Relaxed structures: I4/mmm KrF2(112) on I-42d CuGaSe2(101)

3 cells of KrF2(112) on 2 of CuGaSe2(101), with [1-10] along [010]; the film is strained by −1.5% and −4.2% in the plane and +5.3% along its normal. The learned potential PET-MAD placed the film on the substrate, for up to three pairs of terminations. DFT then relaxed up to 6 Å on each side of the interface, with the rest of the substrate held and the rest of the film rigid, and the same atoms of each slab alone.

The interface (20 Cu, 54 F, 20 Ga, 27 Kr and 40 Se atoms), relaxed in r2SCAN+rVV10:
161
Lattice="5.5943 0 0 0 12.3769 0 0 0 60.48" pbc="T T F"
Se 3.815 1.667 6.715
Se 1.018 7.855 6.715
Cu 5.514 0.382 7.405
Cu 2.717 6.571 7.405
Cu 5.272 2.949 8
Cu 2.475 9.137 8
Se 4.3 5.226 8.298
Se 1.503 11.415 8.298
Ga 2.882 1.01 8.806
Ga 0.085 7.199 8.806
Se 1.42 2.841 9.551
Se 4.217 9.029 9.551
Ga 2.802 4.752 10.148
Ga 0.004 10.941 10.148
Se 4.192 0.419 10.786
Se 1.395 6.607 10.786
Cu 5.589 2.265 11.39
Cu 2.792 8.454 11.39
Se 4.217 4.126 12.013
Se 1.42 10.314 12.013
Cu 0 5.989 12.637
Cu 2.797 12.177 12.637
Se 1.399 1.654 13.242
Se 4.196 7.842 13.242
Ga 2.797 3.527 13.885
Ga 0 9.715 13.885
Se 1.377 5.39 14.508
Se 4.174 11.579 14.508
Ga 0 1.065 15.132
Ga 2.797 7.253 15.132
Se 4.196 2.938 15.775
Se 1.399 9.126 15.775
Cu 0 4.791 16.38
Cu 2.797 10.98 16.38
Se 1.42 0.466 17.003
Se 4.217 6.654 17.003
Cu 2.797 2.329 17.627
Cu 0 8.518 17.627
Se 1.399 4.183 18.232
Se 4.196 10.371 18.232
Ga 2.797 6.055 18.875
Ga 0 12.244 18.875
Se 4.174 1.73 19.499
Se 1.377 7.919 19.499
Ga 0 3.593 20.122
Ga 2.797 9.782 20.122
Se 4.196 5.466 20.766
Se 1.399 11.655 20.766
Cu 2.797 1.131 21.37
Cu 0 7.32 21.37
Se 1.42 2.994 21.994
Se 4.217 9.183 21.994
Cu 2.797 4.858 22.618
Cu 0 11.046 22.618
Se 4.196 0.523 23.222
Se 1.399 6.711 23.222
Ga 0 2.396 23.865
Ga 2.797 8.584 23.865
Se 4.174 4.259 24.489
Se 1.377 10.447 24.489
Ga 0 6.122 25.113
Ga 2.797 12.31 25.113
Se 1.396 1.82 25.748
Se 4.182 8.006 25.749
Cu 2.74 3.764 26.366
Cu 5.589 9.847 26.375
Se 1.285 5.495 27.017
Se 4.176 11.682 26.979
Cu 2.784 7.238 27.541
Cu 0.016 1.137 27.601
Se 4.13 2.947 28.112
Se 1.413 9.162 28.148
Ga 2.66 11.149 28.896
Se 1.193 0.519 29.524
Se 4.04 6.658 29.487
Ga 5.212 4.51 29.655
Ga 5.505 8.465 29.989
Ga 2.851 2.408 30.197
Se 4.436 10.637 30.534
Se 1.699 4.452 30.686
F 4.326 3.593 31.042
F 3.642 1.11 31.134
F 1.044 8.162 31.3
Kr 3.236 10.045 32.739
Kr 3.44 6.681 33.234
F 3.452 3.908 33.928
Kr 3.565 2.021 33.99
F 0.124 9.313 34.024
F 3.646 0.129 34.092
F 0.799 0.993 34.102
F 0.666 5.282 34.177
F 2.714 9.65 34.697
Kr 0.354 8.067 35.439
Kr 0.65 3.963 35.522
Kr 0.745 12.061 35.498
F 3.456 3.283 36.709
F 3.291 7.376 36.664
F 3.534 11.56 36.742
F 0.631 2.575 36.838
F 0.517 6.776 36.83
F 0.687 10.787 36.887
Kr 3.374 1.877 37.997
Kr 3.288 5.997 37.961
Kr 3.405 10.129 37.979
F 0.655 0.783 38.757
F 0.655 4.909 38.757
F 0.655 9.035 38.757
F 3.278 0.469 39.255
F 3.278 4.594 39.255
F 3.278 8.72 39.255
Kr 0.57 3.584 40.13
Kr 0.57 7.709 40.13
Kr 0.57 11.835 40.13
F 3.452 2.574 41.006
F 3.452 6.7 41.006
F 3.452 10.826 41.006
F 0.481 2.26 41.503
F 0.481 6.385 41.503
F 0.481 10.511 41.503
Kr 3.367 1.249 42.379
Kr 3.367 5.375 42.379
Kr 3.367 9.5 42.379
F 0.655 0.24 43.255
F 0.655 4.365 43.255
F 0.655 8.491 43.255
F 3.278 4.051 43.752
F 3.278 8.176 43.752
F 3.278 12.302 43.752
Kr 0.57 3.04 44.627
Kr 0.57 7.166 44.627
Kr 0.57 11.291 44.627
F 3.452 2.031 45.503
F 3.452 6.156 45.503
F 3.452 10.282 45.503
F 0.481 1.716 46.001
F 0.481 5.842 46.001
F 0.481 9.967 46.001
Kr 3.371 0.852 46.995
Kr 3.371 4.978 46.995
Kr 3.371 9.104 46.995
F 0.535 3.857 47.902
F 0.535 7.983 47.902
F 0.535 12.108 47.902
F 3.305 3.8 48.496
F 3.305 7.926 48.496
F 3.305 12.051 48.496
Kr 0.548 2.558 49.296
Kr 0.548 6.684 49.296
Kr 0.548 10.81 49.296
F 3.357 1.932 50.528
F 3.357 6.058 50.528
F 3.357 10.183 50.528
F 0.558 1.255 50.706
F 0.558 5.381 50.706
F 0.558 9.506 50.706
Kr 3.352 0.564 51.863
Kr 3.352 4.69 51.863
Kr 3.352 8.816 51.863
F 3.341 3.339 53.191
F 3.341 7.464 53.191
F 3.341 11.59 53.191

The strained slab of I4/mmm KrF2(112) alone (54 F and 27 Kr atoms), relaxed in r2SCAN+rVV10:
81
Lattice="5.5943 0 0 0 12.3769 0 0 0 35.84" pbc="T T F"
F 3.35 3.826 7.406
F 3.341 7.954 7.42
F 3.344 12.091 7.436
Kr 3.349 2.482 8.73
Kr 3.342 6.611 8.743
Kr 3.343 10.74 8.753
F 0.553 1.748 9.847
F 0.539 5.873 9.852
F 0.545 9.995 9.853
F 3.345 1.119 10.071
F 3.342 5.248 10.084
F 3.343 9.382 10.098
Kr 0.549 0.382 11.17
Kr 0.541 4.506 11.174
Kr 0.545 8.631 11.177
F 3.354 3.513 12.047
F 3.359 7.65 12.052
F 3.362 11.772 12.052
F 0.539 3.126 12.481
F 0.543 7.252 12.482
F 0.545 11.381 12.477
Kr 3.302 2.203 13.422
Kr 3.305 6.343 13.43
Kr 3.31 10.459 13.425
F 0.618 1.211 14.302
F 0.618 5.337 14.302
F 0.618 9.462 14.302
F 3.24 0.896 14.799
F 3.24 5.022 14.799
F 3.24 9.148 14.799
Kr 0.532 4.011 15.675
Kr 0.532 8.137 15.675
Kr 0.532 12.263 15.675
F 3.415 3.002 16.551
F 3.415 7.128 16.551
F 3.415 11.253 16.551
F 0.443 2.687 17.048
F 0.443 6.813 17.048
F 0.443 10.939 17.048
Kr 3.329 1.677 17.923
Kr 3.329 5.802 17.923
Kr 3.329 9.928 17.923
F 0.618 0.667 18.799
F 0.618 4.793 18.799
F 0.618 8.919 18.799
F 3.24 0.353 19.297
F 3.24 4.478 19.297
F 3.24 8.604 19.297
Kr 0.532 3.468 20.172
Kr 0.532 7.593 20.172
Kr 0.532 11.719 20.172
F 3.415 2.458 21.048
F 3.415 6.584 21.048
F 3.415 10.71 21.048
F 0.443 2.144 21.546
F 0.443 6.269 21.546
F 0.443 10.395 21.546
Kr 3.333 1.28 22.54
Kr 3.333 5.405 22.54
Kr 3.333 9.531 22.54
F 0.498 0.159 23.447
F 0.498 4.285 23.447
F 0.498 8.41 23.447
F 3.267 0.102 24.041
F 3.267 4.228 24.041
F 3.267 8.353 24.041
Kr 0.511 2.986 24.841
Kr 0.511 7.112 24.841
Kr 0.511 11.237 24.841
F 3.319 2.36 26.073
F 3.319 6.485 26.073
F 3.319 10.611 26.073
F 0.52 1.683 26.251
F 0.52 5.808 26.251
F 0.52 9.934 26.251
Kr 3.314 0.992 27.408
Kr 3.314 5.118 27.408
Kr 3.314 9.243 27.408
F 3.304 3.766 28.736
F 3.304 7.892 28.736
F 3.304 12.018 28.736

The interface (20 Cu, 54 F, 20 Ga, 27 Kr and 40 Se atoms), relaxed in r2SCAN+rVV10:
161
Lattice="5.5943 0 0 0 12.3769 0 0 0 60.48" pbc="T T F"
Se 4.212 5.305 6.952
Se 1.415 11.493 6.952
Se 1.314 2.914 7.963
Se 4.111 9.103 7.963
Ga 2.404 0.838 8.14
Ga 5.201 7.027 8.14
Ga 2.785 4.657 8.737
Ga 5.582 10.845 8.737
Se 4.281 0.423 9.516
Se 1.484 6.612 9.516
Cu 0.112 2.336 9.956
Cu 2.91 8.524 9.956
Se 4.198 4.105 10.653
Se 1.401 10.294 10.653
Cu 5.562 5.978 11.269
Cu 2.765 12.167 11.269
Se 1.393 1.666 11.887
Se 4.191 7.855 11.887
Ga 2.797 3.527 12.528
Ga 0 9.715 12.528
Se 1.377 5.39 13.152
Se 4.174 11.579 13.152
Ga 0 1.065 13.776
Ga 2.797 7.253 13.776
Se 4.196 2.938 14.419
Se 1.399 9.126 14.419
Cu 0 4.791 15.023
Cu 2.797 10.98 15.023
Se 1.42 0.466 15.647
Se 4.217 6.654 15.647
Cu 2.797 2.329 16.271
Cu 0 8.518 16.271
Se 1.399 4.183 16.875
Se 4.196 10.371 16.875
Ga 2.797 6.055 17.519
Ga 0 12.244 17.519
Se 4.174 1.73 18.142
Se 1.377 7.919 18.142
Ga 0 3.593 18.766
Ga 2.797 9.782 18.766
Se 4.196 5.466 19.409
Se 1.399 11.655 19.409
Cu 2.797 1.131 20.014
Cu 0 7.32 20.014
Se 1.42 2.994 20.637
Se 4.217 9.183 20.637
Cu 2.797 4.858 21.261
Cu 0 11.046 21.261
Se 4.196 0.523 21.866
Se 1.399 6.711 21.866
Ga 0 2.396 22.509
Ga 2.797 8.584 22.509
Se 4.174 4.259 23.133
Se 1.377 10.447 23.133
Ga 0 6.122 23.756
Ga 2.797 12.31 23.756
Se 1.399 1.806 24.399
Se 4.196 7.995 24.399
Cu 2.797 3.66 25.004
Cu 0 9.848 25.004
Se 1.42 5.523 25.628
Se 4.217 11.711 25.628
Cu 5.581 1.216 26.217
Cu 2.767 7.426 26.25
Se 4.185 3.038 26.847
Se 1.342 9.248 26.88
Ga 5.581 4.898 27.514
Ga 2.811 11.07 27.531
Se 1.441 0.637 28.011
Se 4.151 6.771 28.083
Ga 2.891 2.46 28.849
Ga 0.033 8.574 28.88
Se 1.404 4.324 29.402
Se 4.089 10.433 29.48
Cu 0.028 12.26 29.793
Cu 2.703 6.333 29.952
Se 4.45 1.723 30.584
Se 1.276 7.964 30.772
F 1.686 11.979 30.85
F 4.248 5.707 31.027
Cu 2.054 10.133 31.13
Cu 0.723 2.935 31.268
F 2.428 3.409 31.734
F 0.537 2.131 32.932
Kr 3.991 8.991 32.858
F 1.201 10.387 32.933
Kr 3.59 0.554 32.972
Kr 4.547 4.981 32.957
F 1.903 6.474 33.27
F 4.804 4.147 34.638
F 4.87 7.195 34.661
F 3.383 11.721 34.774
Kr 1.14 9.719 34.891
Kr 0.84 1.453 35.061
Kr 1.791 5.946 35.138
F 3.95 9.784 36.541
F 3.875 1.637 36.647
F 1.119 9.063 36.632
F 4.449 5.798 36.767
F 1.095 0.694 36.888
F 1.653 5.337 36.904
Kr 3.895 0.242 37.946
Kr 3.952 8.446 37.897
Kr 4.19 4.389 38.006
F 1.291 3.299 38.758
F 1.291 7.424 38.758
F 1.291 11.55 38.758
F 3.914 2.984 39.256
F 3.914 7.109 39.256
F 3.914 11.235 39.256
Kr 1.206 1.973 40.131
Kr 1.206 6.099 40.131
Kr 1.206 10.224 40.131
F 4.088 0.964 41.007
F 4.088 5.089 41.007
F 4.088 9.215 41.007
F 1.117 0.649 41.504
F 1.117 4.775 41.504
F 1.117 8.9 41.504
Kr 4.003 3.764 42.38
Kr 4.003 7.89 42.38
Kr 4.003 12.015 42.38
F 1.291 2.755 43.256
F 1.291 6.88 43.256
F 1.291 11.006 43.256
F 3.914 2.44 43.753
F 3.914 6.566 43.753
F 3.914 10.691 43.753
Kr 1.206 1.429 44.628
Kr 1.206 5.555 44.628
Kr 1.206 9.681 44.628
F 4.088 0.42 45.504
F 4.088 4.546 45.504
F 4.088 8.671 45.504
F 1.117 0.105 46.002
F 1.117 4.231 46.002
F 1.117 8.357 46.002
Kr 4.007 3.367 46.996
Kr 4.007 7.493 46.996
Kr 4.007 11.618 46.996
F 1.171 2.246 47.903
F 1.171 6.372 47.903
F 1.171 10.498 47.903
F 3.941 2.189 48.497
F 3.941 6.315 48.497
F 3.941 10.441 48.497
Kr 1.184 0.948 49.297
Kr 1.184 5.073 49.297
Kr 1.184 9.199 49.297
F 3.993 0.321 50.529
F 3.993 4.447 50.529
F 3.993 8.572 50.529
F 1.194 3.77 50.707
F 1.194 7.896 50.707
F 1.194 12.021 50.707
Kr 3.988 3.079 51.864
Kr 3.987 7.205 51.864
Kr 3.987 11.331 51.864
F 3.978 1.728 53.192
F 3.978 5.854 53.192
F 3.978 9.979 53.192
